Relaxed structures from a DFT study of Mo(CH2CHCH2)(CO)2 adsorbed on Mo(110)

They can include metastable forms and reference structures, such as a clean host or a free molecule. Learned potentials proposed many of the starting structures, and made any amorphous part.

A slab (C5H5Mo65O2), relaxed in rev-vdW-DF2 with the first 32 atoms held:
77
Lattice="10.9074 0 0 -3.6358 10.2836 0 0 0 25" pbc="T T F"
Mo 0 0 6
Mo 2.727 0 6
Mo 5.454 0 6
Mo 8.181 0 6
Mo -0.909 2.571 6
Mo 1.818 2.571 6
Mo 4.545 2.571 6
Mo 7.272 2.571 6
Mo -1.818 5.142 6
Mo 0.909 5.142 6
Mo 3.636 5.142 6
Mo 6.363 5.142 6
Mo -2.727 7.713 6
Mo 0 7.713 6
Mo 2.727 7.713 6
Mo 5.454 7.713 6
Mo 0.909 1.285 8.226
Mo 3.636 1.285 8.226
Mo 6.363 1.285 8.226
Mo 9.089 1.285 8.226
Mo 0 3.856 8.226
Mo 2.727 3.856 8.226
Mo 5.454 3.856 8.226
Mo 8.181 3.856 8.226
Mo -0.909 6.427 8.226
Mo 1.818 6.427 8.226
Mo 4.545 6.427 8.226
Mo 7.272 6.427 8.226
Mo -1.818 8.998 8.226
Mo 0.909 8.998 8.226
Mo 3.636 8.998 8.226
Mo 6.363 8.998 8.226
Mo 7.242 2.526 10.428
Mo 9.969 2.531 10.437
Mo 0.937 5.182 10.435
Mo 2.757 7.731 10.433
Mo 0.031 7.753 10.426
Mo 4.54 10.246 10.437
Mo 2.708 0.028 10.49
Mo 5.439 0.009 10.469
Mo 1.817 2.572 10.488
Mo 4.512 2.573 10.485
Mo 6.361 5.111 10.459
Mo 9.081 5.148 10.469
Mo 3.636 5.152 10.5
Mo -2.7 7.727 10.455
Mo 5.499 7.683 10.496
Mo 7.258 10.282 10.501
Mo 0.009 3.85 12.504
Mo 3.56 1.348 12.645
Mo 6.372 1.275 12.574
Mo 8.112 3.711 12.617
Mo -0.811 6.546 12.621
Mo 4.566 6.455 12.614
Mo 6.345 8.938 12.634
Mo -1.819 8.992 12.638
Mo 0.928 8.994 12.573
Mo 3.649 8.986 12.578
Mo 0.909 1.256 12.71
Mo 9.069 1.25 12.678
Mo 2.75 3.861 12.703
Mo 5.478 3.874 12.661
Mo 1.832 6.457 12.674
Mo 7.392 6.352 12.78
C 9.583 2.974 14.082
C 0.381 5.4 14.081
O 10.167 1.801 14.423
O 1.682 5.245 14.422
Mo -1.563 4.956 14.544
C 5.876 5.76 14.475
C 7.289 7.843 14.575
H 4.982 6.401 14.757
H 6.352 8.429 14.814
H 5.742 4.748 14.917
C 7.166 6.394 14.888
H -2.744 8.32 15.048
H 7.699 5.981 15.79

A slab (C5H5Mo65O2), relaxed in rev-vdW-DF2 with the first 32 atoms held:
77
Lattice="10.9074 0 0 -3.6358 10.2836 0 0 0 25" pbc="T T F"
Mo 0 0 6
Mo 2.727 0 6
Mo 5.454 0 6
Mo 8.181 0 6
Mo -0.909 2.571 6
Mo 1.818 2.571 6
Mo 4.545 2.571 6
Mo 7.272 2.571 6
Mo -1.818 5.142 6
Mo 0.909 5.142 6
Mo 3.636 5.142 6
Mo 6.363 5.142 6
Mo -2.727 7.713 6
Mo 0 7.713 6
Mo 2.727 7.713 6
Mo 5.454 7.713 6
Mo 0.909 1.285 8.226
Mo 3.636 1.285 8.226
Mo 6.363 1.285 8.226
Mo 9.089 1.285 8.226
Mo 0 3.856 8.226
Mo 2.727 3.856 8.226
Mo 5.454 3.856 8.226
Mo 8.181 3.856 8.226
Mo -0.909 6.427 8.226
Mo 1.818 6.427 8.226
Mo 4.545 6.427 8.226
Mo 7.272 6.427 8.226
Mo -1.818 8.998 8.226
Mo 0.909 8.998 8.226
Mo 3.636 8.998 8.226
Mo 6.363 8.998 8.226
Mo 7.256 2.523 10.429
Mo 9.971 2.546 10.448
Mo 6.352 5.12 10.448
Mo 0.036 7.749 10.426
Mo 2.757 7.728 10.442
Mo 4.545 10.259 10.436
Mo 2.731 0.017 10.464
Mo 5.448 0.009 10.471
Mo 10.889 0 10.495
Mo 1.815 2.58 10.488
Mo 4.518 2.58 10.483
Mo 0.927 5.171 10.459
Mo 3.622 5.158 10.502
Mo 9.08 5.151 10.458
Mo -2.701 7.725 10.458
Mo 5.491 7.687 10.497
Mo 0.961 1.251 12.601
Mo 3.591 1.319 12.636
Mo 6.369 1.279 12.558
Mo -0.026 3.775 12.593
Mo 8.098 3.792 12.58
Mo 5.447 3.864 12.619
Mo -0.803 6.523 12.611
Mo 4.592 6.473 12.643
Mo 0.923 8.99 12.578
Mo 3.655 8.987 12.581
Mo 6.343 9.008 12.622
Mo 2.749 3.846 12.71
Mo 1.827 6.447 12.69
Mo -1.807 8.944 12.651
Mo 9.085 1.273 12.764
Mo 7.338 6.371 12.782
C 0.351 5.399 14.089
C 9.362 3.016 14.204
O 1.657 5.176 14.397
C 7.466 8.019 14.457
Mo -1.63 5.021 14.555
C 5.938 6.024 14.614
O 9.452 1.834 14.756
H 5.091 6.729 14.849
H 6.585 8.668 14.762
C 7.281 6.596 14.889
H -2.514 8.47 14.883
H 5.771 5.046 15.089
H 7.857 6.242 15.795

A slab (C5H5Mo65O2), relaxed in rev-vdW-DF2 with the first 32 atoms held:
77
Lattice="10.9074 0 0 -3.6358 10.2836 0 0 0 25" pbc="T T F"
Mo 0 0 6
Mo 2.727 0 6
Mo 5.454 0 6
Mo 8.181 0 6
Mo -0.909 2.571 6
Mo 1.818 2.571 6
Mo 4.545 2.571 6
Mo 7.272 2.571 6
Mo -1.818 5.142 6
Mo 0.909 5.142 6
Mo 3.636 5.142 6
Mo 6.363 5.142 6
Mo -2.727 7.713 6
Mo 0 7.713 6
Mo 2.727 7.713 6
Mo 5.454 7.713 6
Mo 0.909 1.285 8.226
Mo 3.636 1.285 8.226
Mo 6.363 1.285 8.226
Mo 9.089 1.285 8.226
Mo 0 3.856 8.226
Mo 2.727 3.856 8.226
Mo 5.454 3.856 8.226
Mo 8.181 3.856 8.226
Mo -0.909 6.427 8.226
Mo 1.818 6.427 8.226
Mo 4.545 6.427 8.226
Mo 7.272 6.427 8.226
Mo -1.818 8.998 8.226
Mo 0.909 8.998 8.226
Mo 3.636 8.998 8.226
Mo 6.363 8.998 8.226
Mo 2.728 0 10.444
Mo 1.829 2.589 10.449
Mo 4.585 2.586 10.437
Mo 7.291 2.575 10.45
Mo 9.088 5.124 10.443
Mo 8.185 7.67 10.433
Mo 7.257 10.269 10.445
Mo 5.464 0.023 10.453
Mo 8.167 0.026 10.494
Mo -0.89 2.555 10.498
Mo 0.887 5.144 10.495
Mo 3.645 5.15 10.453
Mo 6.361 5.145 10.476
Mo -0.016 7.695 10.452
Mo 2.712 7.724 10.501
Mo 5.45 7.711 10.461
Mo 3.619 1.307 12.556
Mo 2.723 3.785 12.638
Mo 5.44 3.838 12.564
Mo 8.199 3.849 12.594
Mo -0.05 3.891 12.628
Mo 1.897 6.395 12.591
Mo 4.542 6.418 12.64
Mo 7.288 6.437 12.562
Mo 3.698 8.942 12.597
Mo -1.862 9.024 12.559
Mo 6.404 9.002 12.602
Mo 9.086 1.334 12.658
Mo 0.885 1.289 12.774
Mo 6.349 1.256 12.788
Mo -0.892 6.463 12.786
Mo 0.984 8.944 12.799
C 4.866 0.312 14.178
C -0.492 8.179 14.172
C 1.089 2.878 14.464
C 10.467 0.88 14.63
Mo -0.802 10.221 14.57
O 5.823 0.972 14.789
H 0.229 3.528 14.804
O -0.806 7.058 14.784
C 0.923 1.442 14.894
H 9.631 1.565 14.927
H 2.032 3.326 14.86
H 6.679 10.169 15.079
H 1.456 1.126 15.847

A slab (C5H5Mo65O2), relaxed in rev-vdW-DF2 with the first 32 atoms held:
77
Lattice="10.9074 0 0 -3.6358 10.2836 0 0 0 25" pbc="T T F"
Mo 0 0 6
Mo 2.727 0 6
Mo 5.454 0 6
Mo 8.181 0 6
Mo -0.909 2.571 6
Mo 1.818 2.571 6
Mo 4.545 2.571 6
Mo 7.272 2.571 6
Mo -1.818 5.142 6
Mo 0.909 5.142 6
Mo 3.636 5.142 6
Mo 6.363 5.142 6
Mo -2.727 7.713 6
Mo 0 7.713 6
Mo 2.727 7.713 6
Mo 5.454 7.713 6
Mo 0.909 1.285 8.226
Mo 3.636 1.285 8.226
Mo 6.363 1.285 8.226
Mo 9.089 1.285 8.226
Mo 0 3.856 8.226
Mo 2.727 3.856 8.226
Mo 5.454 3.856 8.226
Mo 8.181 3.856 8.226
Mo -0.909 6.427 8.226
Mo 1.818 6.427 8.226
Mo 4.545 6.427 8.226
Mo 7.272 6.427 8.226
Mo -1.818 8.998 8.226
Mo 0.909 8.998 8.226
Mo 3.636 8.998 8.226
Mo 6.363 8.998 8.226
Mo -1.789 5.182 10.427
Mo 0.931 5.165 10.434
Mo -2.711 7.738 10.444
Mo 1.794 10.253 10.448
Mo 2.699 0.002 10.489
Mo 10.89 0.013 10.469
Mo 4.547 2.521 10.46
Mo -0.904 2.596 10.454
Mo 1.79 2.583 10.48
Mo 7.273 2.56 10.45
Mo 3.653 5.126 10.48
Mo 6.378 5.151 10.462
Mo 0.006 7.705 10.456
Mo 2.746 7.684 10.48
Mo 5.473 7.691 10.483
Mo 4.506 10.264 10.452
Mo 9.016 1.216 12.581
Mo 3.492 1.334 12.629
Mo 5.443 3.746 12.596
Mo 2.737 3.886 12.597
Mo 8.272 3.988 12.604
Mo -0.885 6.449 12.567
Mo 1.869 6.415 12.612
Mo 3.727 8.902 12.604
Mo -1.876 9.027 12.581
Mo 0.978 9.006 12.614
Mo 6.375 9.017 12.603
Mo 0.912 1.319 12.736
Mo -0.014 3.891 12.67
Mo 4.566 6.446 12.737
Mo 7.313 6.418 12.686
Mo 6.293 1.191 12.809
C 9.406 2.675 14.078
C 6.671 4.613 14.079
C 4.757 0.388 14.336
O -0.176 2.671 14.394
O 6.174 5.85 14.385
H 3.778 0.912 14.629
Mo 7.355 2.688 14.597
H 0.951 9.569 14.607
C 5.857 0.931 15.18
H 6.488 0.155 15.627
H 4.767 2.721 15.848
C 5.726 2.196 15.914
H 6.16 2.193 16.928

A slab (C5H5Mo65O2), relaxed in rev-vdW-DF2 with the first 32 atoms held:
77
Lattice="10.9074 0 0 -3.6358 10.2836 0 0 0 25" pbc="T T F"
Mo 0 0 6
Mo 2.727 0 6
Mo 5.454 0 6
Mo 8.181 0 6
Mo -0.909 2.571 6
Mo 1.818 2.571 6
Mo 4.545 2.571 6
Mo 7.272 2.571 6
Mo -1.818 5.142 6
Mo 0.909 5.142 6
Mo 3.636 5.142 6
Mo 6.363 5.142 6
Mo -2.727 7.713 6
Mo 0 7.713 6
Mo 2.727 7.713 6
Mo 5.454 7.713 6
Mo 0.909 1.285 8.226
Mo 3.636 1.285 8.226
Mo 6.363 1.285 8.226
Mo 9.089 1.285 8.226
Mo 0 3.856 8.226
Mo 2.727 3.856 8.226
Mo 5.454 3.856 8.226
Mo 8.181 3.856 8.226
Mo -0.909 6.427 8.226
Mo 1.818 6.427 8.226
Mo 4.545 6.427 8.226
Mo 7.272 6.427 8.226
Mo -1.818 8.998 8.226
Mo 0.909 8.998 8.226
Mo 3.636 8.998 8.226
Mo 6.363 8.998 8.226
Mo 8.183 0.02 10.444
Mo 1.789 2.555 10.445
Mo 4.511 2.551 10.443
Mo 3.635 5.13 10.448
Mo 6.375 5.157 10.449
Mo -2.71 7.737 10.432
Mo 5.469 7.757 10.442
Mo 7.265 2.575 10.468
Mo 9.972 2.575 10.492
Mo 0.918 5.11 10.463
Mo 9.07 5.156 10.48
Mo 0.017 7.693 10.479
Mo 2.746 7.707 10.48
Mo -0.909 10.268 10.462
Mo 1.846 10.262 10.475
Mo 7.265 10.281 10.46
Mo 3.688 1.239 12.586
Mo 0.966 1.306 12.614
Mo 6.38 1.259 12.618
Mo 9.034 1.331 12.595
Mo 5.416 3.748 12.578
Mo -0.105 3.933 12.632
Mo -0.871 6.461 12.603
Mo 4.653 6.459 12.567
Mo -1.804 9.002 12.609
Mo 0.867 9.032 12.606
Mo 6.366 9.015 12.558
Mo 8.187 3.885 12.738
Mo 1.845 6.412 12.704
Mo 7.275 6.46 12.652
Mo 2.674 3.795 12.801
Mo 3.639 8.964 12.788
C 5.845 5.197 14.087
C 3.164 7.172 14.178
C 1.139 2.973 14.346
O 7.17 5.243 14.386
H 0.946 1.865 14.593
Mo 3.829 5.204 14.624
H 0.178 3.517 14.651
O 3.355 8.343 14.751
C 2.255 3.451 15.194
H 2.906 2.65 15.561
H 1.296 5.274 15.937
C 2.21 4.674 15.977
H 2.674 4.618 16.975
